Relaxed structures from a DFT study of Bi on Ga's site in free-standing monolayer GaSe

They can include metastable forms and reference structures, such as a clean host or a free molecule. Learned potentials proposed many of the starting structures, and made any amorphous part.

A slab (BiGa71Se72, charge +2), relaxed in r2SCAN+rVV10:
144
Lattice="22.5035 0 0 -11.2517 19.4886 0 0 0 21" pbc="T T F"
Se 3.78 2.182 8.117
Se 7.515 2.17 8.141
Se 11.252 2.167 8.141
Se 14.99 2.17 8.14
Se 18.725 2.182 8.117
Se 0.001 2.313 8.077
Se -1.884 5.43 8.144
Se 1.885 5.43 8.145
Se 5.637 5.423 8.141
Se 9.381 5.416 8.141
Se 13.124 5.416 8.141
Se 16.868 5.424 8.14
Se -3.752 8.667 8.14
Se 0.001 8.664 8.142
Se 3.754 8.667 8.139
Se 7.503 8.661 8.141
Se 11.252 8.658 8.141
Se 15.002 8.661 8.141
Se -5.622 11.905 8.14
Se -1.874 11.91 8.142
Se 1.875 11.91 8.142
Se 5.623 11.905 8.139
Se 9.374 11.897 8.141
Se 13.131 11.896 8.141
Se -7.491 15.142 8.145
Se 7.492 15.142 8.145
Se 11.253 15.125 8.117
Se -3.748 15.157 8.142
Se 0.001 15.158 8.142
Se 3.749 15.157 8.141
Se -9.248 18.332 8.077
Se 9.249 18.332 8.078
Se -5.607 18.406 8.146
Se -1.869 18.405 8.14
Se 1.87 18.405 8.14
Se 5.608 18.406 8.144
Ga 0 0 8.413
Ga 7.535 0.011 9.307
Ga 11.252 0.006 9.307
Ga 14.97 0.011 9.307
Ga 3.834 0.056 9.301
Ga 18.669 0.055 9.3
Ga 1.966 3.293 9.3
Ga 5.672 3.274 9.305
Ga 9.392 3.259 9.309
Ga 13.113 3.259 9.308
Ga 16.833 3.275 9.305
Ga 20.539 3.294 9.301
Ga 0 6.517 9.307
Ga 3.777 6.52 9.307
Ga 7.519 6.504 9.309
Ga 11.253 6.497 9.309
Ga 14.986 6.504 9.308
Ga 18.728 6.519 9.307
Ga -1.877 9.75 9.306
Ga 1.879 9.75 9.306
Ga 5.632 9.742 9.307
Ga 9.379 9.727 9.309
Ga 13.126 9.726 9.309
Ga 16.873 9.742 9.307
Ga 11.252 12.94 9.305
Ga -3.747 12.988 9.307
Ga 0 12.993 9.307
Ga 3.748 12.988 9.306
Ga 7.495 12.959 9.307
Ga 15.01 12.959 9.307
Ga 9.383 16.14 9.3
Ga 13.122 16.141 9.301
Ga -5.608 16.23 9.308
Ga -1.869 16.241 9.307
Ga 1.87 16.241 9.306
Ga 5.609 16.231 9.307
Bi 0.002 0 11.52
Ga 3.839 0.031 11.736
Ga 7.537 0.013 11.74
Ga 11.253 0.007 11.741
Ga 14.968 0.012 11.74
Ga 18.665 0.03 11.735
Ga 1.947 3.309 11.735
Ga 5.664 3.27 11.741
Ga 9.39 3.259 11.742
Ga 13.115 3.259 11.742
Ga 16.841 3.27 11.74
Ga 20.559 3.31 11.735
Ga 0 6.521 11.736
Ga 3.779 6.521 11.74
Ga 7.518 6.502 11.742
Ga 11.253 6.496 11.743
Ga 14.987 6.502 11.742
Ga 18.726 6.52 11.74
Ga 5.632 9.741 11.741
Ga 9.38 9.728 11.742
Ga 13.125 9.727 11.742
Ga 16.873 9.741 11.741
Ga -1.878 9.751 11.739
Ga 1.88 9.75 11.739
Ga -3.746 12.987 11.739
Ga 0.001 12.993 11.739
Ga 3.748 12.987 11.739
Ga 7.495 12.956 11.74
Ga 11.252 12.95 11.741
Ga 15.01 12.956 11.74
Ga 9.36 16.149 11.735
Ga 13.145 16.149 11.736
Ga -5.604 16.228 11.737
Ga -1.868 16.241 11.739
Ga 1.869 16.241 11.739
Ga 5.605 16.229 11.736
Se 3.765 2.174 12.908
Se 7.511 2.17 12.907
Se 11.253 2.166 12.908
Se 14.995 2.17 12.906
Se 18.74 2.173 12.906
Se 0 2.26 12.922
Se -1.881 5.432 12.902
Se 1.883 5.433 12.901
Se 5.634 5.419 12.907
Se 9.38 5.416 12.91
Se 13.125 5.416 12.91
Se 16.871 5.419 12.907
Se -3.751 8.667 12.908
Se 0.001 8.666 12.904
Se 3.753 8.668 12.908
Se 7.503 8.662 12.908
Se 11.252 8.658 12.91
Se 15.002 8.661 12.909
Se -5.621 11.905 12.908
Se -1.874 11.91 12.904
Se 1.875 11.91 12.903
Se 5.622 11.905 12.908
Se 9.376 11.901 12.907
Se 13.129 11.9 12.907
Se -7.488 15.143 12.902
Se 7.489 15.143 12.901
Se 11.252 15.143 12.908
Se -3.746 15.156 12.904
Se 0.001 15.157 12.904
Se 3.748 15.156 12.904
Se -9.293 18.358 12.923
Se -5.605 18.403 12.902
Se -1.868 18.405 12.909
Se 1.87 18.405 12.908
Se 5.607 18.403 12.902
Se 9.295 18.359 12.921

A slab (BiGa71Se72), relaxed in r2SCAN+rVV10:
144
Lattice="22.5035 0 0 -11.2517 19.4886 0 0 0 21" pbc="T T F"
Se 7.49 2.171 7.991
Se 11.252 2.169 7.974
Se 15.013 2.17 7.992
Se -1.874 5.402 8.033
Se 1.874 5.402 8.033
Se 5.625 5.402 7.991
Se 9.377 5.413 7.973
Se 13.127 5.413 7.973
Se 16.879 5.401 7.992
Se -3.749 8.662 7.966
Se 0 8.653 7.992
Se 3.749 8.662 7.965
Se 7.504 8.66 7.974
Se 11.252 8.661 7.973
Se 14.999 8.659 7.974
Se -5.625 11.911 7.965
Se -1.876 11.909 7.975
Se 1.876 11.909 7.975
Se 5.625 11.91 7.965
Se 9.386 11.916 7.991
Se 13.117 11.916 7.991
Se -7.511 15.165 8.032
Se -3.758 15.162 7.991
Se 0 15.159 7.975
Se 3.758 15.162 7.992
Se 7.51 15.164 8.032
Se -5.637 18.411 8.032
Se -1.876 18.405 7.966
Se 1.875 18.405 7.966
Se 5.636 18.411 8.032
Se 0 2.148 8.12
Se 3.73 2.154 8.08
Se 18.774 2.154 8.082
Se 11.252 15.181 8.08
Se -9.392 18.415 8.12
Se 9.392 18.414 8.12
Ga 7.519 0.005 9.147
Ga 11.252 0 9.126
Ga 14.984 0.005 9.148
Ga 9.376 3.251 9.137
Ga 13.127 3.251 9.138
Ga 3.765 6.51 9.147
Ga 7.504 6.494 9.137
Ga 11.252 6.496 9.133
Ga 15 6.494 9.138
Ga 18.739 6.509 9.148
Ga -5.626 9.744 9.125
Ga -1.88 9.744 9.137
Ga 1.88 9.744 9.137
Ga 5.626 9.744 9.125
Ga 9.379 9.743 9.137
Ga 13.124 9.743 9.137
Ga -3.753 12.989 9.136
Ga 0 12.993 9.133
Ga 3.753 12.989 9.137
Ga 7.497 12.974 9.147
Ga 15.007 12.974 9.147
Ga -1.874 16.245 9.136
Ga 1.873 16.244 9.137
Ga -1.87 3.263 9.241
Ga 1.871 3.262 9.24
Ga 5.63 3.251 9.181
Ga 16.873 3.251 9.182
Ga 0 6.501 9.178
Ga 11.252 12.987 9.181
Ga -9.362 16.237 9.239
Ga -5.622 16.238 9.177
Ga 5.622 16.238 9.178
Ga 9.362 16.236 9.238
Ga -7.491 19.478 9.239
Ga 7.491 19.477 9.239
Ga 0 0 9.354
Ga 7.565 0.006 11.574
Ga 11.251 0.001 11.557
Ga 14.938 0.005 11.575
Ga 5.636 3.254 11.613
Ga 9.38 3.255 11.569
Ga 13.124 3.255 11.57
Ga 16.868 3.254 11.614
Ga 0 6.528 11.61
Ga 7.509 6.496 11.569
Ga 11.252 6.496 11.564
Ga 14.995 6.496 11.57
Ga 3.788 6.551 11.574
Ga 18.716 6.55 11.575
Ga -5.627 9.745 11.556
Ga 5.626 9.744 11.556
Ga 9.381 9.737 11.569
Ga 13.123 9.737 11.569
Ga -1.881 9.753 11.569
Ga 1.881 9.753 11.569
Ga 7.473 12.933 11.574
Ga 15.029 12.934 11.574
Ga -3.746 12.983 11.568
Ga 0 12.993 11.563
Ga 3.746 12.983 11.569
Ga 11.252 12.98 11.613
Ga -5.599 16.225 11.609
Ga -1.865 16.241 11.569
Ga 1.864 16.241 11.569
Ga 5.599 16.225 11.61
Ga -1.902 3.349 11.669
Ga 1.904 3.349 11.668
Ga -9.306 16.165 11.667
Ga 9.304 16.164 11.666
Ga -7.401 19.465 11.667
Ga 7.4 19.462 11.667
Bi -0.002 0.002 12.228
Se 7.523 2.168 12.747
Se 11.252 2.165 12.722
Se 14.98 2.167 12.748
Se 5.639 5.432 12.747
Se 9.383 5.417 12.73
Se 13.121 5.417 12.73
Se 16.865 5.432 12.748
Se -3.765 8.696 12.739
Se 0 8.698 12.741
Se 3.765 8.696 12.739
Se 7.501 8.662 12.721
Se 11.252 8.654 12.73
Se 15.003 8.662 12.722
Se -5.604 11.881 12.739
Se -1.87 11.913 12.727
Se 1.87 11.913 12.727
Se 5.603 11.88 12.739
Se 9.367 11.889 12.747
Se 13.136 11.889 12.747
Se -3.72 15.14 12.741
Se 3.719 15.14 12.741
Se 0 15.152 12.728
Se -1.839 18.401 12.739
Se 1.838 18.401 12.739
Se 3.763 2.173 12.796
Se 18.741 2.172 12.795
Se -1.931 5.528 12.771
Se 1.932 5.529 12.77
Se -7.431 15.054 12.77
Se 7.43 15.052 12.77
Se 11.251 15.142 12.795
Se -5.501 18.397 12.77
Se 5.499 18.397 12.771
Se 0.001 2.674 13.035
Se -8.942 18.154 13.031
Se 8.938 18.151 13.032

A slab (BiGa71Se72), relaxed in r2SCAN+rVV10:
144
Lattice="22.5035 0 0 -11.2517 19.4886 0 0 0 21" pbc="T T F"
Se 7.492 2.171 7.992
Se 11.253 2.17 7.976
Se 15.014 2.171 7.991
Se -1.872 5.405 8.029
Se 1.876 5.404 8.031
Se 5.627 5.402 7.992
Se 9.378 5.414 7.974
Se 13.128 5.414 7.973
Se 16.88 5.403 7.99
Se -3.747 8.664 7.965
Se 0.003 8.655 7.992
Se 3.752 8.663 7.967
Se 7.506 8.66 7.977
Se 11.253 8.662 7.973
Se 15.001 8.66 7.974
Se -5.622 11.911 7.965
Se -1.873 11.91 7.976
Se 1.879 11.911 7.979
Se 5.626 11.911 7.967
Se 9.388 11.916 7.991
Se 13.119 11.917 7.99
Se -7.507 15.164 8.027
Se -3.754 15.163 7.991
Se 0.003 15.16 7.978
Se 3.76 15.163 7.993
Se 7.512 15.164 8.036
Se -5.633 18.411 8.029
Se -1.873 18.406 7.967
Se 1.877 18.405 7.967
Se 5.637 18.412 8.036
Se 0.003 2.15 8.12
Se 3.733 2.156 8.075
Se 18.774 2.155 8.08
Se 11.253 15.181 8.079
Se -9.389 18.416 8.119
Se 9.393 18.415 8.111
Ga 7.521 0.006 9.147
Ga 11.254 0 9.127
Ga 14.984 0.007 9.149
Ga 9.377 3.252 9.139
Ga 13.129 3.252 9.139
Ga 3.766 6.51 9.147
Ga 7.505 6.495 9.139
Ga 11.253 6.497 9.134
Ga 15.001 6.495 9.137
Ga 18.741 6.511 9.146
Ga -5.624 9.745 9.124
Ga -1.877 9.745 9.137
Ga 1.882 9.745 9.139
Ga 5.627 9.746 9.128
Ga 9.381 9.743 9.139
Ga 13.126 9.744 9.137
Ga -3.751 12.99 9.136
Ga 0.002 12.993 9.135
Ga 3.756 12.99 9.14
Ga 7.499 12.972 9.149
Ga 15.009 12.975 9.145
Ga -1.871 16.245 9.138
Ga 1.876 16.246 9.14
Ga -1.87 3.266 9.236
Ga 1.875 3.264 9.237
Ga 5.631 3.251 9.181
Ga 16.874 3.252 9.18
Ga 0.002 6.502 9.177
Ga 11.254 12.987 9.18
Ga -9.357 16.236 9.235
Ga -5.619 16.238 9.175
Ga 5.623 16.238 9.181
Ga 9.365 16.24 9.236
Ga -7.487 19.481 9.235
Ga 7.495 19.478 9.236
Ga 0 0 9.349
Ga 7.567 0.006 11.574
Ga 11.254 0.001 11.558
Ga 14.937 0.008 11.576
Ga 5.635 3.253 11.613
Ga 9.381 3.256 11.57
Ga 13.125 3.257 11.57
Ga 16.868 3.256 11.612
Ga 0.001 6.529 11.609
Ga 7.511 6.496 11.571
Ga 11.253 6.497 11.565
Ga 14.996 6.497 11.569
Ga 3.789 6.55 11.574
Ga 18.718 6.552 11.573
Ga -5.624 9.745 11.555
Ga 5.628 9.746 11.559
Ga 9.383 9.738 11.571
Ga 13.125 9.738 11.568
Ga -1.879 9.754 11.569
Ga 1.884 9.754 11.571
Ga 7.476 12.932 11.577
Ga 15.033 12.934 11.572
Ga -3.744 12.984 11.569
Ga 0.002 12.993 11.565
Ga 3.749 12.985 11.572
Ga 11.254 12.98 11.612
Ga -5.596 16.225 11.607
Ga -1.862 16.242 11.57
Ga 1.868 16.243 11.572
Ga 5.601 16.226 11.612
Ga 1.906 3.348 11.665
Ga -1.902 3.353 11.664
Ga -9.3 16.164 11.662
Ga 9.308 16.167 11.665
Ga -7.398 19.466 11.664
Ga 7.404 19.465 11.665
Bi 22.499 -0.001 12.227
Se 7.524 2.168 12.747
Se 11.253 2.166 12.723
Se 14.982 2.17 12.749
Se 5.639 5.431 12.747
Se 9.384 5.418 12.732
Se 13.122 5.419 12.731
Se 16.867 5.433 12.746
Se -3.764 8.697 12.739
Se 0.002 8.698 12.742
Se 3.767 8.696 12.741
Se 7.503 8.662 12.723
Se 11.254 8.655 12.731
Se 15.005 8.663 12.721
Se -5.602 11.881 12.738
Se -1.869 11.914 12.729
Se 1.872 11.914 12.73
Se 5.606 11.881 12.743
Se 9.371 11.889 12.749
Se 13.139 11.89 12.746
Se -3.718 15.141 12.741
Se 3.722 15.141 12.745
Se 0.002 15.153 12.729
Se -1.837 18.403 12.74
Se 1.841 18.402 12.743
Se 3.763 2.172 12.796
Se 18.743 2.175 12.791
Se -1.93 5.53 12.77
Se 1.932 5.528 12.769
Se -7.428 15.053 12.769
Se 7.435 15.053 12.768
Se 11.255 15.144 12.791
Se -5.499 18.397 12.768
Se 5.502 18.4 12.768
Se 0.001 2.674 13.029
Se -8.938 18.154 13.025
Se 8.937 18.151 13.035

A slab (BiGa71Se72, charge +1, net moment 1 μB), relaxed in r2SCAN+rVV10:
144
Lattice="22.5035 0 0 -11.2517 19.4886 0 0 0 21" pbc="T T F"
Se 0.001 2.247 8.028
Se 11.254 2.167 8.05
Se 9.38 5.414 8.047
Se 13.128 5.413 8.05
Se -3.75 8.663 8.047
Se 3.752 8.666 8.042
Se 7.504 8.659 8.045
Se 11.253 8.658 8.046
Se 15.002 8.658 8.049
Se -5.622 11.905 8.044
Se -1.875 11.909 8.048
Se 1.875 11.91 8.047
Se 5.623 11.906 8.042
Se 9.379 11.904 8.05
Se 0.001 15.158 8.048
Se -9.294 18.358 8.001
Se -1.869 18.405 8.044
Se 1.874 18.405 8.047
Se 9.305 18.363 8.024
Se 3.751 2.17 8.083
Se 7.505 2.17 8.052
Se 15.004 2.168 8.058
Se 18.756 2.165 8.099
Se -1.878 5.417 8.079
Se 1.88 5.421 8.075
Se 5.631 5.413 8.051
Se 16.876 5.411 8.058
Se 0 8.662 8.055
Se 13.126 11.904 8.05
Se -7.495 15.146 8.063
Se 7.496 15.148 8.07
Se -3.748 15.157 8.051
Se 3.751 15.158 8.055
Se 11.249 15.153 8.079
Se -5.613 18.407 8.067
Se 5.62 18.407 8.076
Ga -11.238 19.478 8.872
Ga 3.783 0.007 9.225
Ga 7.526 0.008 9.213
Ga 11.253 0.003 9.209
Ga 14.981 0.007 9.219
Ga 18.724 0.004 9.245
Ga 1.898 3.273 9.24
Ga 5.649 3.261 9.224
Ga 9.384 3.254 9.212
Ga 13.123 3.253 9.215
Ga 16.858 3.26 9.234
Ga 20.611 3.271 9.25
Ga 0.001 6.511 9.228
Ga 3.771 6.514 9.213
Ga 7.511 6.498 9.21
Ga 11.254 6.495 9.211
Ga 14.996 6.497 9.215
Ga 18.736 6.511 9.219
Ga -1.878 9.748 9.212
Ga 1.88 9.748 9.211
Ga 5.629 9.742 9.205
Ga 9.38 9.734 9.21
Ga 13.126 9.734 9.211
Ga 16.876 9.741 9.208
Ga -3.749 12.988 9.21
Ga 0 12.993 9.21
Ga 3.75 12.987 9.21
Ga 7.496 12.966 9.212
Ga 11.252 12.965 9.221
Ga 15.008 12.967 9.212
Ga -5.613 16.233 9.218
Ga -1.87 16.242 9.21
Ga 1.871 16.241 9.212
Ga 5.614 16.233 9.226
Ga 9.366 16.206 9.234
Ga 13.139 16.207 9.223
Ga 7.542 0.01 11.643
Ga 11.25 0.004 11.641
Ga 14.959 0.008 11.649
Ga 9.385 3.256 11.645
Ga 13.121 3.255 11.648
Ga 3.784 6.534 11.643
Ga 7.513 6.499 11.643
Ga 11.253 6.495 11.644
Ga 14.994 6.498 11.648
Ga 18.723 6.532 11.649
Ga 5.63 9.743 11.637
Ga 9.38 9.732 11.643
Ga 13.125 9.732 11.644
Ga 16.874 9.744 11.64
Ga -1.88 9.754 11.645
Ga 1.881 9.753 11.643
Ga 7.486 12.947 11.642
Ga -3.748 12.987 11.642
Ga -0.001 12.993 11.641
Ga 3.747 12.985 11.643
Ga 15.014 12.953 11.642
Ga -5.605 16.228 11.648
Ga -1.869 16.242 11.643
Ga 1.866 16.24 11.645
Ga 3.83 0.006 11.661
Ga -1.909 3.324 11.688
Ga 1.918 3.327 11.677
Ga 5.651 3.263 11.656
Ga 16.857 3.261 11.666
Ga 0.001 6.528 11.658
Ga 11.252 12.962 11.653
Ga 5.602 16.225 11.656
Ga 9.333 16.162 11.67
Ga 13.162 16.167 11.658
Ga 7.419 19.482 11.683
Bi 22.486 0.019 11.778
Se 3.761 2.17 12.819
Se 7.513 2.168 12.813
Se 11.252 2.166 12.807
Se 14.992 2.167 12.82
Se 18.749 2.167 12.828
Se 5.636 5.423 12.813
Se 9.381 5.415 12.809
Se 13.124 5.415 12.811
Se 16.871 5.423 12.82
Se -1.9 5.475 12.825
Se 1.905 5.476 12.818
Se -3.758 8.682 12.814
Se 0.001 8.682 12.812
Se 3.759 8.681 12.811
Se 7.502 8.661 12.803
Se 11.253 8.657 12.808
Se 15.002 8.662 12.806
Se -5.618 11.9 12.81
Se -1.874 11.914 12.806
Se 1.872 11.912 12.806
Se 5.615 11.895 12.81
Se 9.373 11.897 12.811
Se 13.131 11.898 12.811
Se -7.472 15.116 12.811
Se 3.735 15.148 12.811
Se 7.465 15.104 12.817
Se 11.253 15.145 12.815
Se -3.741 15.152 12.807
Se -0.002 15.156 12.806
Se -5.575 18.401 12.811
Se -1.862 18.404 12.811
Se 1.857 18.403 12.814
Se 5.564 18.396 12.824
Se 0.01 2.465 12.999
Se -9.157 18.276 12.953
Se 9.134 18.252 12.986

A slab (BiGa71Se72, charge +2), relaxed in HSE06:
144
Lattice="22.6561 0 0 -11.328 19.6207 0 0 0 21" pbc="T T F"
Se 3.808 2.196 8.109
Se 7.566 2.184 8.132
Se 11.328 2.181 8.133
Se 15.09 2.184 8.131
Se 18.849 2.197 8.108
Se 0.001 2.327 8.062
Se -1.897 5.464 8.133
Se 1.898 5.463 8.134
Se 5.676 5.459 8.13
Se 9.445 5.452 8.132
Se 13.212 5.452 8.132
Se 16.981 5.459 8.129
Se -3.779 8.725 8.129
Se 0.001 8.722 8.13
Se 3.779 8.725 8.129
Se 7.554 8.719 8.133
Se 11.329 8.716 8.133
Se 15.103 8.72 8.133
Se -5.662 11.987 8.132
Se -1.888 11.991 8.133
Se 1.889 11.991 8.133
Se 5.662 11.986 8.131
Se 9.438 11.977 8.133
Se 13.219 11.977 8.133
Se -7.545 15.247 8.141
Se 7.546 15.247 8.14
Se 11.329 15.226 8.114
Se -3.776 15.261 8.134
Se 0 15.261 8.134
Se 3.776 15.26 8.133
Se -9.315 18.459 8.074
Se -5.649 18.532 8.141
Se -1.883 18.53 8.132
Se 1.883 18.53 8.132
Se 5.649 18.531 8.138
Se 9.315 18.459 8.072
Ga 0 0.003 8.374
Ga 7.585 0.012 9.293
Ga 11.328 0.006 9.292
Ga 15.072 0.011 9.292
Ga 3.86 0.059 9.291
Ga 18.796 0.059 9.288
Ga 1.98 3.313 9.284
Ga 5.713 3.298 9.29
Ga 9.455 3.281 9.293
Ga 13.202 3.281 9.293
Ga 16.944 3.298 9.289
Ga 20.676 3.314 9.283
Ga 7.569 6.547 9.293
Ga 11.329 6.54 9.293
Ga 15.088 6.547 9.292
Ga 0 6.559 9.288
Ga 3.803 6.562 9.289
Ga 18.854 6.562 9.289
Ga -1.89 9.815 9.288
Ga 1.891 9.815 9.288
Ga 5.67 9.807 9.291
Ga 9.443 9.792 9.294
Ga 13.214 9.792 9.294
Ga 16.987 9.807 9.291
Ga 7.546 13.047 9.293
Ga 11.328 13.025 9.293
Ga 15.11 13.047 9.294
Ga -3.773 13.076 9.291
Ga 0 13.08 9.29
Ga 3.774 13.076 9.29
Ga 9.449 16.249 9.291
Ga 13.208 16.249 9.292
Ga -5.647 16.341 9.295
Ga 5.648 16.341 9.294
Ga -1.882 16.351 9.291
Ga 1.883 16.35 9.291
Bi -11.326 19.617 11.557
Ga 15.071 0.013 11.75
Ga 18.795 0.032 11.748
Ga 1.96 3.328 11.743
Ga 16.954 3.292 11.75
Ga 20.698 3.329 11.742
Ga 0 6.564 11.741
Ga 3.805 6.563 11.747
Ga 18.853 6.563 11.747
Ga -1.891 9.815 11.746
Ga 1.892 9.815 11.746
Ga 5.67 9.807 11.749
Ga 16.987 9.807 11.749
Ga -3.772 13.075 11.748
Ga 0 13.08 11.747
Ga 3.773 13.075 11.748
Ga -5.643 16.338 11.748
Ga 5.643 16.339 11.747
Ga -1.881 16.351 11.749
Ga 1.882 16.351 11.748
Ga 3.862 0.032 11.751
Ga 7.587 0.013 11.751
Ga 11.329 0.007 11.751
Ga 5.703 3.293 11.751
Ga 9.453 3.281 11.752
Ga 13.204 3.281 11.751
Ga 7.568 6.546 11.751
Ga 11.329 6.54 11.752
Ga 15.089 6.546 11.751
Ga 9.443 9.793 11.752
Ga 13.214 9.793 11.752
Ga 7.546 13.044 11.751
Ga 11.328 13.035 11.754
Ga 15.111 13.044 11.752
Ga 9.425 16.26 11.751
Ga 13.232 16.259 11.752
Se 3.79 2.19 12.912
Se 7.561 2.185 12.911
Se 11.329 2.181 12.911
Se 15.096 2.184 12.91
Se 18.867 2.189 12.91
Se 0.001 2.269 12.927
Se -1.893 5.467 12.9
Se 1.895 5.467 12.9
Se 5.672 5.456 12.909
Se 9.444 5.452 12.912
Se 13.214 5.452 12.912
Se 16.985 5.456 12.909
Se -3.777 8.725 12.908
Se 0.001 8.722 12.903
Se 3.778 8.725 12.908
Se 7.553 8.719 12.91
Se 11.328 8.716 12.913
Se 15.104 8.719 12.91
Se -5.659 11.985 12.911
Se -1.887 11.99 12.905
Se 1.888 11.99 12.904
Se 5.66 11.985 12.91
Se 9.439 11.98 12.912
Se 13.218 11.98 12.912
Se -7.54 15.246 12.908
Se 7.54 15.246 12.906
Se 11.328 15.243 12.915
Se -3.772 15.258 12.908
Se 0.001 15.259 12.905
Se 3.773 15.258 12.907
Se -9.362 18.486 12.938
Se -5.646 18.528 12.906
Se -1.882 18.53 12.911
Se 1.883 18.53 12.91
Se 5.647 18.528 12.905
Se 9.363 18.486 12.935

A slab (BiGa71Se72, charge +1, net moment 1 μB), relaxed in HSE06:
144
Lattice="22.6561 0 0 -11.328 19.6207 0 0 0 21" pbc="T T F"
Se 7.555 2.184 8.043
Se 11.33 2.182 8.04
Se 15.105 2.184 8.046
Se 0.001 2.254 8.029
Se 16.99 5.448 8.046
Se 5.669 5.451 8.042
Se 9.443 5.451 8.037
Se 13.216 5.45 8.039
Se -3.776 8.723 8.035
Se 0 8.721 8.044
Se 3.777 8.724 8.033
Se 7.554 8.719 8.037
Se 11.329 8.717 8.037
Se 15.104 8.718 8.039
Se -5.661 11.987 8.034
Se -1.888 11.991 8.039
Se 1.888 11.991 8.039
Se 5.661 11.988 8.032
Se 9.442 11.986 8.04
Se 13.215 11.986 8.041
Se -3.775 15.261 8.042
Se 0 15.261 8.039
Se 3.776 15.261 8.044
Se -9.368 18.489 8.013
Se -1.884 18.531 8.035
Se 1.886 18.531 8.036
Se 9.375 18.492 8.025
Se 3.778 2.185 8.073
Se 18.881 2.181 8.082
Se -1.892 5.454 8.066
Se 1.893 5.457 8.063
Se -7.547 15.251 8.056
Se 7.548 15.252 8.06
Se 11.326 15.256 8.068
Se -5.654 18.532 8.058
Se 5.659 18.533 8.065
Ga -11.319 19.613 8.887
Ga 3.812 0.01 9.213
Ga 7.576 0.009 9.198
Ga 11.329 0.003 9.192
Ga 15.082 0.008 9.201
Ga 18.848 0.008 9.227
Ga 1.914 3.297 9.223
Ga 5.688 3.284 9.208
Ga 9.447 3.277 9.196
Ga 13.212 3.276 9.197
Ga 16.971 3.283 9.213
Ga 20.746 3.295 9.229
Ga 7.562 6.542 9.195
Ga 11.329 6.54 9.194
Ga 15.097 6.541 9.197
Ga 0.001 6.555 9.209
Ga 3.796 6.558 9.197
Ga 18.862 6.556 9.2
Ga -1.891 9.813 9.195
Ga 1.892 9.813 9.194
Ga 5.667 9.809 9.189
Ga 9.443 9.801 9.194
Ga 13.214 9.801 9.195
Ga 16.99 9.808 9.191
Ga -3.775 13.077 9.194
Ga 0 13.081 9.193
Ga 3.776 13.076 9.193
Ga 7.547 13.055 9.196
Ga 11.328 13.053 9.205
Ga 15.109 13.056 9.197
Ga -5.652 16.344 9.204
Ga 5.652 16.343 9.208
Ga 9.43 16.314 9.218
Ga 13.226 16.313 9.211
Ga -1.884 16.353 9.194
Ga 1.884 16.353 9.195
Ga 11.327 0.004 11.649
Ga 5.668 9.809 11.646
Ga 16.988 9.811 11.648
Ga -0.001 13.082 11.649
Ga 3.863 0.008 11.672
Ga 7.593 0.01 11.654
Ga 15.059 0.009 11.656
Ga 5.691 3.287 11.666
Ga 9.449 3.279 11.653
Ga 13.21 3.278 11.655
Ga 16.969 3.284 11.671
Ga -1.93 3.35 11.689
Ga 1.937 3.353 11.683
Ga 7.564 6.543 11.652
Ga 11.329 6.54 11.651
Ga 15.094 6.543 11.655
Ga 0.002 6.572 11.664
Ga 3.808 6.578 11.652
Ga 18.849 6.577 11.655
Ga -1.893 9.819 11.652
Ga 1.893 9.819 11.651
Ga 9.444 9.799 11.651
Ga 13.214 9.799 11.652
Ga 7.537 13.035 11.651
Ga 11.328 13.048 11.663
Ga 15.117 13.04 11.652
Ga -3.774 13.075 11.651
Ga 3.772 13.074 11.651
Ga -5.642 16.338 11.659
Ga 5.639 16.335 11.663
Ga 9.395 16.267 11.677
Ga 13.253 16.271 11.669
Ga -1.882 16.352 11.651
Ga 1.879 16.351 11.652
Ga 7.464 19.619 11.687
Bi 22.639 0.015 11.815
Se 3.788 2.187 12.822
Se 7.565 2.184 12.816
Se 11.328 2.181 12.807
Se 15.092 2.183 12.819
Se 18.873 2.185 12.827
Se -1.913 5.512 12.822
Se 1.917 5.513 12.822
Se 5.674 5.461 12.815
Se 9.445 5.453 12.81
Se 13.213 5.453 12.811
Se 16.984 5.46 12.819
Se -3.783 8.74 12.815
Se 0 8.741 12.813
Se 3.784 8.739 12.813
Se 7.553 8.72 12.805
Se 11.328 8.716 12.81
Se 15.104 8.72 12.807
Se -5.655 11.98 12.813
Se -1.887 11.994 12.807
Se 1.885 11.993 12.806
Se 5.653 11.976 12.812
Se 9.436 11.977 12.814
Se 13.22 11.978 12.814
Se -7.521 15.217 12.816
Se 7.515 15.207 12.819
Se 11.328 15.246 12.819
Se -3.765 15.254 12.811
Se -0.002 15.259 12.807
Se 3.76 15.251 12.813
Se -5.611 18.526 12.818
Se -1.874 18.529 12.814
Se 1.869 18.528 12.815
Se 5.602 18.522 12.822
Se 0.008 2.482 12.987
Se -9.215 18.399 12.951
Se 9.191 18.376 12.979
